Relaxed structures from a DFT study of N on O's site next to a vacancy of O in Ga2O3 (C2/m); on the O site with 4 Ga at a mean 2.01 Å and the O site with 3 Ga at a mean 1.87 Å

They can include metastable forms, forms that only their symmetry keeps from distorting, and reference structures, such as a clean host or a free molecule. Many lattices were held, and may come from another functional. Learned potentials proposed many of the starting structures, and made any amorphous part.

A supercell with the defect (68 Ga, 1 N and 100 O atoms, charge +2, net moment 1 μB), relaxed in HSE06:
169
Lattice="-3.3507 -4.5598 -11.2842 -1.3888 -12.1593 5.641 -10.8679 6.0797 -5.6454" pbc="T T T"
Ga -13.537 1.513 -15.251
O -13.068 -4.563 -13.49
O -13.072 -1.52 -13.495
O -13.081 1.513 -13.489
Ga -10.189 -3.048 -12.955
Ga -10.154 -0.023 -12.95
O -9.208 -4.573 -12.656
O -9.169 -1.547 -12.672
Ga -13.41 -6.079 -12.335
Ga -13.401 -3.043 -12.338
Ga -13.391 -0.005 -12.336
O -11.501 0.005 -11.66
O -11.521 -6.092 -11.627
O -5.442 -4.571 -11.592
O -11.511 -3.047 -11.648
O -13.576 -7.605 -10.902
O -7.466 -6.09 -10.906
O -13.575 -4.559 -10.919
O -7.445 -3.039 -10.942
O -13.545 -1.523 -10.938
Ga -11.67 -1.508 -10.252
Ga -11.676 -10.645 -10.219
Ga -11.687 -7.589 -10.21
Ga -5.578 -6.093 -10.205
Ga -11.691 -4.552 -10.231
Ga -5.578 -3.032 -10.202
Ga -11.651 1.515 -10.249
O -3.659 -6.082 -9.919
O -9.767 -4.542 -9.885
O -9.771 -1.477 -9.935
O -9.741 1.559 -9.931
O -9.769 -7.606 -9.813
Ga -8.777 -9.15 -9.674
Ga -8.8 -2.997 -9.685
Ga -8.791 -6.066 -9.605
Ga -8.769 0.033 -9.634
O -12.016 -12.17 -9.079
O -12.01 -9.121 -9.07
O -5.924 -7.606 -9.059
O -12.007 -6.064 -9.053
O -5.933 -4.565 -9.05
O -12.021 -3.023 -9.086
O -5.893 -1.51 -9.073
O -12.02 0.014 -9.09
O -12.008 3.048 -9.095
O -8.3 -12.196 -7.864
O -8.241 -9.212 -7.914
O -8.27 -2.933 -7.923
O -8.311 0.045 -7.86
O -8.353 -6.049 -7.788
Ga -5.43 -10.641 -7.31
Ga -11.543 -9.141 -7.3
Ga -5.425 -7.593 -7.299
Ga -11.542 -6.04 -7.274
Ga -5.45 -4.574 -7.287
Ga -11.56 -3.003 -7.319
Ga -5.446 -1.514 -7.298
Ga -11.562 0.021 -7.315
Ga -11.578 3.048 -7.313
O -4.448 -12.164 -7.016
O -10.55 -10.665 -7.031
O -4.462 -9.112 -6.994
O -4.454 -6.078 -6.989
O -10.536 -4.511 -7.021
O -4.484 -3.05 -6.986
O -10.562 -1.495 -7.032
O -10.576 1.542 -7.022
O -10.578 4.579 -7.047
N -10.507 -7.586 -6.945
Ga -8.639 -4.395 -6.856
Ga -8.581 -7.74 -6.84
Ga -8.645 -13.708 -6.711
Ga -8.645 -10.701 -6.695
Ga -2.559 -3.056 -6.702
Ga -8.662 -1.448 -6.699
Ga -8.666 1.554 -6.705
O -6.772 -13.695 -6.009
O -6.763 -10.637 -6.005
O -12.916 -9.131 -6.036
O -6.835 -7.502 -6.005
O -12.923 -6.06 -6.015
O -6.855 -4.646 -5.995
O -6.786 -1.527 -5.999
O -6.788 1.536 -6.005
O -8.816 -12.165 -5.288
O -8.782 -9.12 -5.301
O -2.678 -4.542 -5.288
O -8.817 -3.067 -5.318
O -8.835 0.008 -5.285
O -8.837 3.055 -5.281
O -2.708 -1.498 -5.248
Ga -13.094 -7.666 -4.688
Ga -6.938 -12.16 -4.597
Ga -6.94 -9.131 -4.577
Ga -6.959 -3.036 -4.588
Ga -6.962 0.002 -4.59
Ga -6.937 3.033 -4.589
O -11.124 -7.61 -4.454
Ga -6.726 -6.073 -4.54
O -11.151 -4.532 -4.379
O -5.049 -15.211 -4.276
O -5.036 -12.158 -4.269
O -5.032 -9.096 -4.274
O -4.908 -6.072 -4.261
O -5.043 -3.062 -4.263
O -11.135 -1.542 -4.283
O -5.056 -0.007 -4.262
O -11.159 1.519 -4.268
Ga -4.067 -13.686 -3.974
Ga -4.055 -10.636 -3.986
Ga -10.118 -9.087 -4
Ga -3.969 -7.625 -3.972
Ga -3.963 -4.525 -3.963
Ga -10.134 -3.062 -3.986
Ga -4.077 -1.525 -3.973
Ga -10.176 -0.008 -3.982
Ga -10.178 3.039 -3.981
O -7.286 -7.55 -3.474
Ga -11.021 -6.084 -3.472
O -7.295 -4.601 -3.466
O -7.287 -10.633 -3.432
O -7.308 -1.535 -3.432
O -7.3 1.517 -3.439
O -3.626 -13.688 -2.195
O -3.612 -10.628 -2.206
O -9.717 -9.074 -2.217
O -3.558 -7.595 -2.202
O -9.798 -6.074 -2.163
O -3.549 -4.542 -2.193
O -9.714 -3.057 -2.201
O -3.572 -1.515 -2.206
O -3.544 1.476 -2.219
Ga -6.836 -10.633 -1.656
Ga -6.838 -7.584 -1.672
Ga -6.838 -4.562 -1.67
Ga -6.848 -1.531 -1.656
O -5.853 -12.153 -1.357
O -5.851 -9.103 -1.391
O -5.829 -6.073 -1.413
O -11.969 -4.567 -1.395
O -5.849 -3.047 -1.364
Ga -3.945 -12.151 -1.061
Ga -3.944 -9.101 -1.062
Ga -3.914 -6.076 -1.054
Ga -10.046 -7.603 -0.984
Ga -10.046 -4.539 -0.982
Ga -3.926 -3.037 -1.041
Ga -3.967 -0.011 -1.041
O -2.043 -9.105 -0.392
O -8.164 -7.583 -0.368
O -2.025 -6.076 -0.365
O -8.159 -4.562 -0.355
O -2.036 -3.023 -0.352
O -4.083 -4.561 0.343
O -4.091 -10.656 0.383
O -4.085 -7.6 0.35
O -10.223 -6.075 0.398
Ga -2.217 -10.563 0.964
Ga -2.184 -7.585 1.041
Ga -2.194 -4.562 1.045
O -6.413 -6.101 1.35
O -6.417 -9.13 1.363
Ga -5.419 -7.617 1.65
Ga -5.451 -10.652 1.663
O -2.182 -12.168 2.235
O -2.54 -9.115 2.19
O -2.523 -6.081 2.199
Ga -2.093 -9.113 3.967
Ga -2.15 -12.153 4.122
